Relaxed structures from a DFT study of an adlayer of atomic H on Si-terminated NiSi2(111)

They can include metastable forms and reference structures, such as a clean host or a free molecule. Learned potentials proposed many of the starting structures, and made any amorphous part.

A slab (H21Ni36Si72), relaxed in rev-vdW-DF2 with the first 54 atoms held:
129
Lattice="11.5344 0 0 -5.7672 9.9891 0 0 0 25" pbc="T T F"
Si 0 2.22 6
Si 3.845 2.22 6
Si 7.69 2.22 6
Si -1.922 5.55 6
Si 1.922 5.55 6
Si 5.767 5.55 6
Si -3.845 8.879 6
Si 0 8.879 6
Si 3.845 8.879 6
Ni 1.922 1.11 6.785
Ni 5.767 1.11 6.785
Ni 9.612 1.11 6.785
Ni 0 4.44 6.785
Ni 3.845 4.44 6.785
Ni 7.69 4.44 6.785
Ni -1.922 7.769 6.785
Ni 1.922 7.769 6.785
Ni 5.767 7.769 6.785
Si 0 0 7.57
Si 3.845 0 7.57
Si 7.69 0 7.57
Si -1.922 3.33 7.57
Si 1.922 3.33 7.57
Si 5.767 3.33 7.57
Si -3.845 6.659 7.57
Si 0 6.659 7.57
Si 3.845 6.659 7.57
Si 1.922 1.11 9.139
Si 5.767 1.11 9.139
Si 9.612 1.11 9.139
Si 0 4.44 9.139
Si 3.845 4.44 9.139
Si 7.69 4.44 9.139
Si -1.922 7.769 9.139
Si 1.922 7.769 9.139
Si 5.767 7.769 9.139
Ni 0 0 9.924
Ni 3.845 0 9.924
Ni 7.69 0 9.924
Ni -1.922 3.33 9.924
Ni 1.922 3.33 9.924
Ni 5.767 3.33 9.924
Ni -3.845 6.659 9.924
Ni 0 6.659 9.924
Ni 3.845 6.659 9.924
Si 0 2.22 10.709
Si 3.845 2.22 10.709
Si 7.69 2.22 10.709
Si -1.922 5.55 10.709
Si 1.922 5.55 10.709
Si 5.767 5.55 10.709
Si -3.845 8.879 10.709
Si 0 8.879 10.709
Si 3.845 8.879 10.709
Si 3.846 0.003 12.298
Si -1.908 3.306 12.258
Si 1.962 3.322 12.29
Si 5.788 3.311 12.273
Si 0.018 6.638 12.263
Si 3.891 6.648 12.287
Si -3.814 6.666 12.281
Si -5.731 9.98 12.289
Si 1.934 9.96 12.262
Ni 0.015 2.229 13.037
Ni 7.695 2.185 13.017
Ni -1.913 5.519 13.02
Ni 1.948 5.557 13.046
Ni -0.004 8.853 13.006
Ni 3.864 8.883 13.048
Ni 3.894 2.223 13.141
Ni 5.839 5.516 13.06
Ni -3.816 8.868 13.161
Si 5.756 7.752 13.849
Si 5.817 1.042 13.878
Si 1.919 1.134 13.86
Si 9.635 1.115 13.865
Si 0.029 4.448 13.87
Si 7.757 4.363 13.877
Si 3.862 4.471 13.859
Si -1.874 7.704 13.875
Si 1.935 7.78 13.863
Si 7.716 2.109 15.364
Si -0.019 2.282 15.42
Si -1.885 5.459 15.374
Si 5.892 5.492 15.402
Si 1.92 5.611 15.445
Si 0.005 8.792 15.352
Si 3.826 8.929 15.442
Si 3.927 2.228 15.519
Si -3.806 8.858 15.549
Ni 1.946 1.177 16.141
Ni 3.924 4.525 16.142
Ni 5.753 7.708 16.131
Ni 5.808 1.001 16.169
Ni 9.669 1.166 16.162
Ni 7.75 4.315 16.173
Ni 0.056 4.476 16.172
Ni -1.894 7.675 16.157
Ni 1.959 7.828 16.154
Si 0.032 -0.001 16.833
Si 5.781 3.27 16.87
Si 1.977 3.383 16.907
Si 7.697 6.591 16.855
Si -1.937 9.945 16.864
Si 3.816 6.732 17.056
H 6.673 0.794 17.545
H -1.016 7.413 17.537
H 1.408 7.506 17.535
H 9.369 0.849 17.623
H 1.812 1.574 17.609
H -0.228 4.132 17.624
H 8.576 4.13 17.556
H 4.07 5.064 17.593
H 5.389 7.402 17.602
Si 8.982 2.579 17.84
Si 1.28 9.241 17.85
Si -0.613 5.886 17.858
H 5.809 9.905 18.328
H 5.702 3.251 18.369
H 2.072 3.614 18.388
H 7.643 6.592 18.355
H -2.001 9.935 18.363
H 3.51 6.92 18.52
H 7.806 2.206 18.685
H -1.799 5.514 18.69
H 0.107 8.905 18.718
H -1.448 2.911 18.801
H 0.493 6.187 18.83
H 2.42 9.511 18.789

A slab (H21Ni36Si72), relaxed in rev-vdW-DF2 with the first 54 atoms held:
129
Lattice="11.5344 0 0 -5.7672 9.9891 0 0 0 25" pbc="T T F"
Si 0 2.22 6
Si 3.845 2.22 6
Si 7.69 2.22 6
Si -1.922 5.55 6
Si 1.922 5.55 6
Si 5.767 5.55 6
Si -3.845 8.879 6
Si 0 8.879 6
Si 3.845 8.879 6
Ni 1.922 1.11 6.785
Ni 5.767 1.11 6.785
Ni 9.612 1.11 6.785
Ni 0 4.44 6.785
Ni 3.845 4.44 6.785
Ni 7.69 4.44 6.785
Ni -1.922 7.769 6.785
Ni 1.922 7.769 6.785
Ni 5.767 7.769 6.785
Si 0 0 7.57
Si 3.845 0 7.57
Si 7.69 0 7.57
Si -1.922 3.33 7.57
Si 1.922 3.33 7.57
Si 5.767 3.33 7.57
Si -3.845 6.659 7.57
Si 0 6.659 7.57
Si 3.845 6.659 7.57
Si 1.922 1.11 9.139
Si 5.767 1.11 9.139
Si 9.612 1.11 9.139
Si 0 4.44 9.139
Si 3.845 4.44 9.139
Si 7.69 4.44 9.139
Si -1.922 7.769 9.139
Si 1.922 7.769 9.139
Si 5.767 7.769 9.139
Ni 0 0 9.924
Ni 3.845 0 9.924
Ni 7.69 0 9.924
Ni -1.922 3.33 9.924
Ni 1.922 3.33 9.924
Ni 5.767 3.33 9.924
Ni -3.845 6.659 9.924
Ni 0 6.659 9.924
Ni 3.845 6.659 9.924
Si 0 2.22 10.709
Si 3.845 2.22 10.709
Si 7.69 2.22 10.709
Si -1.922 5.55 10.709
Si 1.922 5.55 10.709
Si 5.767 5.55 10.709
Si -3.845 8.879 10.709
Si 0 8.879 10.709
Si 3.845 8.879 10.709
Si -1.901 3.3 12.267
Si 1.962 3.321 12.289
Si 5.785 3.334 12.283
Si -3.831 6.647 12.277
Si 0.016 6.631 12.261
Si 3.88 6.653 12.288
Si -5.728 9.978 12.288
Si -1.9 9.983 12.274
Si 1.938 9.966 12.26
Ni 7.688 2.192 13.012
Ni -1.924 5.52 13.012
Ni 0.004 8.847 13.012
Ni 3.865 8.886 13.045
Ni 0.033 2.217 13.065
Ni 3.898 2.2 13.101
Ni 5.81 5.544 13.132
Ni 1.945 5.553 13.052
Ni -3.787 8.856 13.087
Si 1.94 1.105 13.844
Si 3.849 4.445 13.847
Si 5.775 7.791 13.847
Si 5.82 1.039 13.878
Si 9.627 1.12 13.861
Si 0.015 4.449 13.862
Si 7.737 4.373 13.878
Si -1.866 7.699 13.878
Si 1.942 7.779 13.861
Si 7.694 2.138 15.365
Si -1.916 5.46 15.362
Si 1.902 5.607 15.448
Si -3.753 8.849 15.44
Si 0.015 8.792 15.365
Si 3.825 8.942 15.435
Si 3.921 2.195 15.461
Si -0.01 2.27 15.466
Si 5.83 5.548 15.507
Ni 1.98 1.1 16.13
Ni 3.868 4.446 16.132
Ni 5.814 7.838 16.13
Ni 5.777 1.019 16.171
Ni 9.636 1.161 16.151
Ni 7.706 4.351 16.166
Ni 0.03 4.504 16.151
Ni -1.9 7.678 16.172
Ni 1.962 7.824 16.154
Si 3.878 6.689 16.838
Si 0.018 0.061 16.904
Si 5.755 3.281 16.877
Si 1.933 3.352 16.853
Si 7.678 6.612 16.873
Si -1.927 9.933 16.906
H 6.682 0.746 17.53
H 8.593 4.092 17.535
H -1.004 7.432 17.529
H 9.281 0.819 17.593
H 2.191 0.988 17.619
H -0.321 4.169 17.597
H 3.788 4.443 17.631
H 1.648 7.486 17.607
H 5.826 8.216 17.602
Si 8.984 2.562 17.852
Si -0.626 5.899 17.855
Si 1.317 9.214 17.866
H 1.848 3.324 18.347
H 3.896 6.735 18.334
H -0.013 0.274 18.388
H 5.742 3.241 18.376
H 7.625 6.593 18.373
H -1.861 9.845 18.403
H 7.803 2.205 18.699
H -1.811 5.55 18.698
H 0.138 8.853 18.712
H -1.43 2.854 18.809
H 0.489 6.2 18.816
H 2.433 9.517 18.824

A slab (H21Ni36Si72), relaxed in rev-vdW-DF2 with the first 54 atoms held:
129
Lattice="11.5344 0 0 -5.7672 9.9891 0 0 0 25" pbc="T T F"
Si 0 2.22 6
Si 3.845 2.22 6
Si 7.69 2.22 6
Si -1.922 5.55 6
Si 1.922 5.55 6
Si 5.767 5.55 6
Si -3.845 8.879 6
Si 0 8.879 6
Si 3.845 8.879 6
Ni 1.922 1.11 6.785
Ni 5.767 1.11 6.785
Ni 9.612 1.11 6.785
Ni 0 4.44 6.785
Ni 3.845 4.44 6.785
Ni 7.69 4.44 6.785
Ni -1.922 7.769 6.785
Ni 1.922 7.769 6.785
Ni 5.767 7.769 6.785
Si 0 0 7.57
Si 3.845 0 7.57
Si 7.69 0 7.57
Si -1.922 3.33 7.57
Si 1.922 3.33 7.57
Si 5.767 3.33 7.57
Si -3.845 6.659 7.57
Si 0 6.659 7.57
Si 3.845 6.659 7.57
Si 1.922 1.11 9.139
Si 5.767 1.11 9.139
Si 9.612 1.11 9.139
Si 0 4.44 9.139
Si 3.845 4.44 9.139
Si 7.69 4.44 9.139
Si -1.922 7.769 9.139
Si 1.922 7.769 9.139
Si 5.767 7.769 9.139
Ni 0 0 9.924
Ni 3.845 0 9.924
Ni 7.69 0 9.924
Ni -1.922 3.33 9.924
Ni 1.922 3.33 9.924
Ni 5.767 3.33 9.924
Ni -3.845 6.659 9.924
Ni 0 6.659 9.924
Ni 3.845 6.659 9.924
Si 0 2.22 10.709
Si 3.845 2.22 10.709
Si 7.69 2.22 10.709
Si -1.922 5.55 10.709
Si 1.922 5.55 10.709
Si 5.767 5.55 10.709
Si -3.845 8.879 10.709
Si 0 8.879 10.709
Si 3.845 8.879 10.709
Si -1.903 3.302 12.264
Si 1.959 3.321 12.289
Si 5.784 3.322 12.275
Si 0.019 6.632 12.264
Si -3.828 6.652 12.275
Si 3.882 6.651 12.288
Si -5.73 9.981 12.289
Si -1.905 9.982 12.275
Si 1.942 9.962 12.264
Ni 7.689 2.192 13.011
Ni -1.923 5.521 13.011
Ni -0.001 8.851 13.011
Ni 0.028 2.221 13.059
Ni 3.895 2.2 13.1
Ni 5.817 5.529 13.1
Ni 1.95 5.551 13.059
Ni -3.795 8.859 13.1
Ni 3.873 8.88 13.059
Si 1.935 1.112 13.841
Si 3.857 4.442 13.842
Si 5.78 7.772 13.842
Si 5.818 1.042 13.88
Si 9.626 1.121 13.859
Si 7.741 4.372 13.88
Si 0.014 4.45 13.859
Si -1.871 7.701 13.88
Si 1.937 7.78 13.859
Si 7.691 2.139 15.364
Si -1.921 5.468 15.364
Si 0.001 8.798 15.364
Si 3.917 2.2 15.459
Si -0.016 2.278 15.459
Si 5.84 5.529 15.459
Si 1.906 5.608 15.458
Si -3.772 8.858 15.458
Si 3.829 8.938 15.459
Ni 1.971 1.123 16.127
Ni 9.635 1.174 16.146
Ni 0.023 4.504 16.147
Ni 3.892 4.455 16.127
Ni 1.946 7.833 16.146
Ni 5.816 7.784 16.127
Ni 5.771 1.028 16.173
Ni 7.693 4.357 16.173
Ni -1.919 7.687 16.174
Si 0.015 0.038 16.84
Si 1.938 3.367 16.84
Si 3.861 6.697 16.84
Si 5.752 3.283 16.896
Si 7.674 6.613 16.898
Si -1.938 9.943 16.897
H 6.684 0.76 17.525
H 8.607 4.091 17.524
H -1.006 7.42 17.525
H 9.301 0.835 17.595
H 2.084 1.079 17.625
H -0.31 4.165 17.595
H 3.996 4.42 17.626
H 1.613 7.495 17.595
H 5.931 7.744 17.625
Si 8.993 2.564 17.858
Si -0.618 5.894 17.859
Si 1.305 9.223 17.859
H -0.025 0.073 18.335
H 1.897 3.399 18.335
H 3.822 6.734 18.335
H 5.782 3.216 18.394
H 7.708 6.544 18.396
H -1.903 9.873 18.396
H 7.812 2.212 18.705
H -1.799 5.541 18.706
H 0.124 8.87 18.706
H -1.421 2.861 18.814
H 0.502 6.191 18.814
H 2.425 9.52 18.814

A slab (H27Ni36Si72), relaxed in rev-vdW-DF2 with the first 54 atoms held:
135
Lattice="11.5344 0 0 -5.7672 9.9891 0 0 0 25" pbc="T T F"
Si 0 2.22 6
Si 3.845 2.22 6
Si 7.69 2.22 6
Si -1.922 5.55 6
Si 1.922 5.55 6
Si 5.767 5.55 6
Si -3.845 8.879 6
Si 0 8.879 6
Si 3.845 8.879 6
Ni 1.922 1.11 6.785
Ni 5.767 1.11 6.785
Ni 9.612 1.11 6.785
Ni 0 4.44 6.785
Ni 3.845 4.44 6.785
Ni 7.69 4.44 6.785
Ni -1.922 7.769 6.785
Ni 1.922 7.769 6.785
Ni 5.767 7.769 6.785
Si 0 0 7.57
Si 3.845 0 7.57
Si 7.69 0 7.57
Si -1.922 3.33 7.57
Si 1.922 3.33 7.57
Si 5.767 3.33 7.57
Si -3.845 6.659 7.57
Si 0 6.659 7.57
Si 3.845 6.659 7.57
Si 1.922 1.11 9.139
Si 5.767 1.11 9.139
Si 9.612 1.11 9.139
Si 0 4.44 9.139
Si 3.845 4.44 9.139
Si 7.69 4.44 9.139
Si -1.922 7.769 9.139
Si 1.922 7.769 9.139
Si 5.767 7.769 9.139
Ni 0 0 9.924
Ni 3.845 0 9.924
Ni 7.69 0 9.924
Ni -1.922 3.33 9.924
Ni 1.922 3.33 9.924
Ni 5.767 3.33 9.924
Ni -3.845 6.659 9.924
Ni 0 6.659 9.924
Ni 3.845 6.659 9.924
Si 0 2.22 10.709
Si 3.845 2.22 10.709
Si 7.69 2.22 10.709
Si -1.922 5.55 10.709
Si 1.922 5.55 10.709
Si 5.767 5.55 10.709
Si -3.845 8.879 10.709
Si 0 8.879 10.709
Si 3.845 8.879 10.709
Si 1.937 3.32 12.279
Si 5.79 3.318 12.27
Si 9.603 3.311 12.263
Si -3.832 6.646 12.284
Si 0.012 6.645 12.284
Si 3.85 6.633 12.271
Si -5.748 9.975 12.282
Si -1.909 9.962 12.268
Si 1.948 9.971 12.277
Ni 3.883 2.189 13.014
Ni 5.775 5.557 13.045
Ni 3.889 8.848 13.04
Ni 0.02 8.892 13.042
Ni -0.014 2.236 13.051
Ni 7.694 2.195 13.082
Ni -1.911 5.514 13.056
Ni 1.921 5.525 13.117
Ni -3.829 8.86 13.125
Si 1.938 1.134 13.796
Si -1.888 7.735 13.835
Si 1.947 7.758 13.824
Si 5.769 1.099 13.923
Si 9.592 1.073 13.88
Si -0.011 4.434 13.944
Si 3.875 4.394 13.853
Si 7.673 4.408 13.897
Si 5.766 7.733 13.966
Si -0.051 2.165 15.345
Si 3.788 2.166 15.358
Si -1.926 5.428 15.415
Si 5.751 5.463 15.393
Si -0.019 8.831 15.372
Si 3.786 8.813 15.39
Si 7.621 2.124 15.486
Si 1.895 5.325 15.494
Si -3.946 8.802 15.494
H 0.307 0.695 16.1
Ni 9.626 0.985 16.139
Ni 1.87 1.058 16.075
Ni 3.898 4.314 16.143
H 0.903 6.512 16.142
H -3.42 7.366 16.15
Ni -1.852 7.631 16.129
Ni 1.882 7.749 16.102
Ni 5.669 1.022 16.247
Ni 7.656 4.439 16.165
Ni -0.078 4.195 16.314
Ni 5.615 7.659 16.296
Si -2.043 9.861 16.831
Si 9.428 3.15 16.907
Si 3.704 6.493 16.878
H 1.947 1.518 17.624
H 6.079 1.472 17.639
H 1.971 8.007 17.641
Si 1.097 9.477 17.602
H 9.864 0.906 17.688
Si 4.889 2.808 17.691
H 3.978 4.298 17.675
H 7.618 4.418 17.702
H 0.198 4.8 17.694
Si 6.832 6.022 17.701
Si -0.887 6.168 17.696
H 6.25 7.726 17.677
H -1.727 7.754 17.658
Si 4.886 9.394 17.707
Si 1.071 2.867 17.803
H -2.169 9.857 18.323
H 7.894 0.239 18.365
H 9.391 3.107 18.404
H 3.57 6.457 18.37
H -3.649 6.677 18.532
H 0.231 6.749 18.497
H -5.485 9.928 18.475
H 3.91 2.116 18.584
H 5.923 3.374 18.606
H 2.069 3.629 18.605
H -1.842 5.527 18.643
H 5.771 5.562 18.642
H 0.087 8.995 18.599
H 3.941 8.784 18.694
H 0.09 2.28 18.772

A slab (H27Ni36Si72), relaxed in rev-vdW-DF2 with the first 54 atoms held:
135
Lattice="11.5344 0 0 -5.7672 9.9891 0 0 0 25" pbc="T T F"
Si 0 2.22 6
Si 3.845 2.22 6
Si 7.69 2.22 6
Si -1.922 5.55 6
Si 1.922 5.55 6
Si 5.767 5.55 6
Si -3.845 8.879 6
Si 0 8.879 6
Si 3.845 8.879 6
Ni 1.922 1.11 6.785
Ni 5.767 1.11 6.785
Ni 9.612 1.11 6.785
Ni 0 4.44 6.785
Ni 3.845 4.44 6.785
Ni 7.69 4.44 6.785
Ni -1.922 7.769 6.785
Ni 1.922 7.769 6.785
Ni 5.767 7.769 6.785
Si 0 0 7.57
Si 3.845 0 7.57
Si 7.69 0 7.57
Si -1.922 3.33 7.57
Si 1.922 3.33 7.57
Si 5.767 3.33 7.57
Si -3.845 6.659 7.57
Si 0 6.659 7.57
Si 3.845 6.659 7.57
Si 1.922 1.11 9.139
Si 5.767 1.11 9.139
Si 9.612 1.11 9.139
Si 0 4.44 9.139
Si 3.845 4.44 9.139
Si 7.69 4.44 9.139
Si -1.922 7.769 9.139
Si 1.922 7.769 9.139
Si 5.767 7.769 9.139
Ni 0 0 9.924
Ni 3.845 0 9.924
Ni 7.69 0 9.924
Ni -1.922 3.33 9.924
Ni 1.922 3.33 9.924
Ni 5.767 3.33 9.924
Ni -3.845 6.659 9.924
Ni 0 6.659 9.924
Ni 3.845 6.659 9.924
Si 0 2.22 10.709
Si 3.845 2.22 10.709
Si 7.69 2.22 10.709
Si -1.922 5.55 10.709
Si 1.922 5.55 10.709
Si 5.767 5.55 10.709
Si -3.845 8.879 10.709
Si 0 8.879 10.709
Si 3.845 8.879 10.709
Si 1.926 3.317 12.28
Si 5.783 3.312 12.278
Si 9.596 3.306 12.261
Si 0.001 6.636 12.281
Si 3.86 6.647 12.291
Si 7.694 6.645 12.278
Si -5.751 9.98 12.279
Si -1.928 9.959 12.27
Si 1.942 9.972 12.282
Ni -0.022 2.233 13.019
Ni 3.868 2.176 13.021
Ni -1.921 5.509 13.024
Ni 0.005 8.884 13.028
Ni 7.684 2.195 13.072
Ni 1.919 5.536 13.085
Ni 5.791 5.538 13.059
Ni -3.839 8.855 13.099
Ni 3.886 8.872 13.067
Si 1.888 1.124 13.838
Si 3.867 4.396 13.825
Si -1.908 7.72 13.824
Si 1.934 7.765 13.82
Si 5.764 1.087 13.933
Si 9.604 1.112 13.933
Si -0.031 4.404 13.933
Si 7.696 4.401 13.943
Si 5.768 7.735 13.939
Si -0.056 2.156 15.388
Si 3.81 2.185 15.362
Si -1.965 5.449 15.394
Si 5.759 5.476 15.421
Si -0.062 8.85 15.367
Si 3.767 8.908 15.424
Si 7.615 2.174 15.458
Si 1.883 5.391 15.453
Si -3.993 8.893 15.477
Ni 1.908 1.143 16.089
Ni 3.864 4.362 16.088
H 0.872 6.548 16.11
H -3.469 7.437 16.139
Ni -1.915 7.694 16.072
Ni 1.858 7.808 16.088
Ni 5.668 1.052 16.249
Ni 9.582 1.101 16.217
Ni -0.072 4.344 16.212
Ni 7.645 4.429 16.225
Ni 5.601 7.708 16.235
Si 3.684 6.546 16.824
Si -2.066 9.901 16.829
H 6.273 1.123 17.647
H 2.01 1.397 17.612
Si 1.066 2.829 17.622
Si 4.871 2.807 17.622
Si 8.731 2.767 17.641
H 4.009 4.266 17.632
Si -0.9 6.079 17.647
H -1.65 7.599 17.613
H 1.955 7.852 17.619
Si 1.093 9.412 17.636
Si 4.976 9.493 17.606
H 9.987 1.081 17.706
H 7.965 4.314 17.732
H 0.008 4.399 17.728
Si 6.825 6.104 17.655
H 6.14 7.689 17.68
H 3.621 6.49 18.317
H -2.122 9.82 18.322
H -5.356 9.982 18.334
H 5.967 3.372 18.444
H 2.09 3.592 18.389
H 0.285 6.59 18.395
H -3.623 6.749 18.449
H -1.719 3.315 18.496
H 2.18 9.979 18.472
H 0.128 2.248 18.631
H 3.92 2.152 18.575
H 7.754 2.162 18.596
H -1.861 5.54 18.648
H 5.835 5.559 18.633
H 0.04 8.901 18.565
H 4.053 8.918 18.637

A slab (H27Ni36Si72), relaxed in rev-vdW-DF2 with the first 54 atoms held:
135
Lattice="11.5344 0 0 -5.7672 9.9891 0 0 0 25" pbc="T T F"
Si 0 2.22 6
Si 3.845 2.22 6
Si 7.69 2.22 6
Si -1.922 5.55 6
Si 1.922 5.55 6
Si 5.767 5.55 6
Si -3.845 8.879 6
Si 0 8.879 6
Si 3.845 8.879 6
Ni 1.922 1.11 6.785
Ni 5.767 1.11 6.785
Ni 9.612 1.11 6.785
Ni 0 4.44 6.785
Ni 3.845 4.44 6.785
Ni 7.69 4.44 6.785
Ni -1.922 7.769 6.785
Ni 1.922 7.769 6.785
Ni 5.767 7.769 6.785
Si 0 0 7.57
Si 3.845 0 7.57
Si 7.69 0 7.57
Si -1.922 3.33 7.57
Si 1.922 3.33 7.57
Si 5.767 3.33 7.57
Si -3.845 6.659 7.57
Si 0 6.659 7.57
Si 3.845 6.659 7.57
Si 1.922 1.11 9.139
Si 5.767 1.11 9.139
Si 9.612 1.11 9.139
Si 0 4.44 9.139
Si 3.845 4.44 9.139
Si 7.69 4.44 9.139
Si -1.922 7.769 9.139
Si 1.922 7.769 9.139
Si 5.767 7.769 9.139
Ni 0 0 9.924
Ni 3.845 0 9.924
Ni 7.69 0 9.924
Ni -1.922 3.33 9.924
Ni 1.922 3.33 9.924
Ni 5.767 3.33 9.924
Ni -3.845 6.659 9.924
Ni 0 6.659 9.924
Ni 3.845 6.659 9.924
Si 0 2.22 10.709
Si 3.845 2.22 10.709
Si 7.69 2.22 10.709
Si -1.922 5.55 10.709
Si 1.922 5.55 10.709
Si 5.767 5.55 10.709
Si -3.845 8.879 10.709
Si 0 8.879 10.709
Si 3.845 8.879 10.709
Si 1.92 3.318 12.271
Si 5.789 3.315 12.281
Si 9.594 3.306 12.26
Si -0.017 6.63 12.271
Si 3.858 6.643 12.284
Si -3.833 6.652 12.28
Si -5.749 9.982 12.271
Si -1.907 9.98 12.295
Si 1.938 9.973 12.285
Ni -0.025 2.229 13.012
Ni 1.895 5.54 13.029
Ni 0.026 8.849 13.045
Ni 3.878 8.871 13.036
Ni 3.865 2.22 13.073
Ni 7.696 2.198 13.083
Ni -1.928 5.503 13.053
Ni 5.802 5.538 13.05
Ni -3.828 8.87 13.079
Si 1.89 1.139 13.827
Si 3.845 4.447 13.839
Si -1.913 7.724 13.831
Si 5.762 1.071 13.86
Si 9.63 1.077 13.932
Si 7.69 4.404 13.943
Si 1.969 7.743 13.86
Si 5.763 7.761 13.915
Si -0.029 4.396 13.953
Si 7.679 2.114 15.441
Si -0.068 2.19 15.38
Si -1.987 5.442 15.435
Si 1.858 5.419 15.357
Si 5.725 5.551 15.397
Si -0.016 8.789 15.389
Si 3.776 8.864 15.416
Si 3.776 2.248 15.464
Si -3.982 8.919 15.452
Ni 5.732 1.025 16.121
Ni 1.876 1.147 16.078
Ni 3.803 4.535 16.127
Ni -1.938 7.725 16.073
Ni 1.892 7.702 16.148
Ni 9.607 1.1 16.218
Ni -0.078 4.359 16.248
Ni 7.57 4.368 16.247
H 0.849 6.503 16.179
H -3.511 7.492 16.178
Ni 5.661 7.711 16.195
Si 5.607 3.246 16.84
Si -2.027 9.972 16.765
H 1.714 0.999 17.588
H 6.124 0.98 17.63
Si 8.777 2.751 17.645
H 3.855 4.412 17.642
Si 6.802 6.113 17.637
H -1.698 7.582 17.629
H 2.501 7.58 17.595
Si 1.078 9.436 17.566
Si 4.962 9.39 17.64
H 10.123 0.987 17.682
Si 1.152 2.674 17.678
H 0.561 4.281 17.656
H 8.174 4.362 17.673
Si -0.959 6.088 17.657
H 5.776 7.525 17.721
Si 3.049 6.015 17.752
H 3.735 -0.001 18.262
H 5.541 3.155 18.331
H 2.241 9.939 18.332
H 0.193 6.625 18.429
H -3.672 6.849 18.378
H 2.326 3.146 18.474
H -1.656 3.278 18.496
H 0.114 8.841 18.543
H -5.393 9.796 18.463
H 7.748 2.201 18.587
H -1.912 5.508 18.648
H 1.903 5.512 18.559
H 3.962 8.866 18.617
H 0.134 2.209 18.667
H 5.935 5.451 18.659
H 4.045 6.499 18.746

A slab (H27Ni36Si72), relaxed in rev-vdW-DF2 with the first 54 atoms held:
135
Lattice="11.5344 0 0 -5.7672 9.9891 0 0 0 25" pbc="T T F"
Si 0 2.22 6
Si 3.845 2.22 6
Si 7.69 2.22 6
Si -1.922 5.55 6
Si 1.922 5.55 6
Si 5.767 5.55 6
Si -3.845 8.879 6
Si 0 8.879 6
Si 3.845 8.879 6
Ni 1.922 1.11 6.785
Ni 5.767 1.11 6.785
Ni 9.612 1.11 6.785
Ni 0 4.44 6.785
Ni 3.845 4.44 6.785
Ni 7.69 4.44 6.785
Ni -1.922 7.769 6.785
Ni 1.922 7.769 6.785
Ni 5.767 7.769 6.785
Si 0 0 7.57
Si 3.845 0 7.57
Si 7.69 0 7.57
Si -1.922 3.33 7.57
Si 1.922 3.33 7.57
Si 5.767 3.33 7.57
Si -3.845 6.659 7.57
Si 0 6.659 7.57
Si 3.845 6.659 7.57
Si 1.922 1.11 9.139
Si 5.767 1.11 9.139
Si 9.612 1.11 9.139
Si 0 4.44 9.139
Si 3.845 4.44 9.139
Si 7.69 4.44 9.139
Si -1.922 7.769 9.139
Si 1.922 7.769 9.139
Si 5.767 7.769 9.139
Ni 0 0 9.924
Ni 3.845 0 9.924
Ni 7.69 0 9.924
Ni -1.922 3.33 9.924
Ni 1.922 3.33 9.924
Ni 5.767 3.33 9.924
Ni -3.845 6.659 9.924
Ni 0 6.659 9.924
Ni 3.845 6.659 9.924
Si 0 2.22 10.709
Si 3.845 2.22 10.709
Si 7.69 2.22 10.709
Si -1.922 5.55 10.709
Si 1.922 5.55 10.709
Si 5.767 5.55 10.709
Si -3.845 8.879 10.709
Si 0 8.879 10.709
Si 3.845 8.879 10.709
Si 1.907 3.313 12.266
Si 5.773 3.314 12.281
Si 9.589 3.318 12.263
Si 0 6.649 12.283
Si 7.692 6.644 12.275
Si 3.862 6.65 12.279
Si -5.754 9.983 12.286
Si -1.918 9.982 12.286
Si 1.937 9.981 12.286
Ni -0.041 2.232 13.049
Ni 3.836 2.231 13.04
Ni -1.923 5.523 13.038
Ni 1.937 5.524 13.002
Ni 5.779 5.53 13.049
Ni 7.695 2.212 13.085
Ni -3.832 8.857 13.087
Ni 0.021 8.885 13.07
Ni 3.865 8.882 13.065
Si 1.891 1.126 13.827
Si -1.9 7.757 13.836
Si 5.742 1.107 13.866
Si 0.017 4.442 13.87
Si 3.838 4.439 13.918
Si 1.936 7.712 13.852
Si 5.762 7.73 13.92
Si 9.595 1.098 13.957
Si 7.671 4.438 13.961
Si -0.053 2.126 15.41
Si 3.787 2.238 15.391
Si 7.609 2.212 15.443
Si 1.899 5.446 15.369
Si -1.979 5.467 15.372
Si 5.717 5.499 15.426
Si 3.812 8.826 15.421
Si 0.001 8.761 15.453
Si -3.985 8.88 15.46
Ni 1.93 1.082 16.074
Ni 5.706 1.057 16.131
Ni -0.007 4.353 16.148
H -3.468 7.432 16.096
Ni -1.873 7.61 16.127
Ni 1.958 7.657 16.1
H -1.552 4.055 16.219
Ni 3.842 4.405 16.213
Ni 5.65 7.728 16.197
Ni 9.505 1.053 16.261
Ni 7.598 4.402 16.259
Si -1.979 9.874 16.77
Si 1.812 9.838 16.858
H 0.198 5.164 17.523
H 10.234 1.076 17.629
H 1.885 1.317 17.624
H 5.856 1.396 17.635
Si 1.065 2.774 17.568
Si 4.887 2.813 17.606
H 1.868 7.586 17.624
H -1.982 7.747 17.644
Si 4.994 9.428 17.638
Si 8.687 2.761 17.678
H 8.003 4.395 17.748
H 3.987 4.753 17.698
Si 6.756 6.111 17.657
Si 2.899 6.159 17.663
H 5.74 7.508 17.724
Si -0.895 6.345 17.788
H 2.107 3.498 18.333
H -1.955 9.856 18.267
H -3.711 6.852 18.39
H -5.34 9.848 18.419
H 1.714 9.787 18.35
H 3.878 2.219 18.537
H -1.725 3.317 18.483
H 5.9 3.478 18.46
H 7.721 2.151 18.643
H 0.059 2.307 18.574
H 1.923 5.511 18.587
H 3.889 6.817 18.555
H 3.973 8.969 18.631
H 5.864 5.518 18.696
H -1.819 5.567 18.662
H 0.024 7.115 18.683
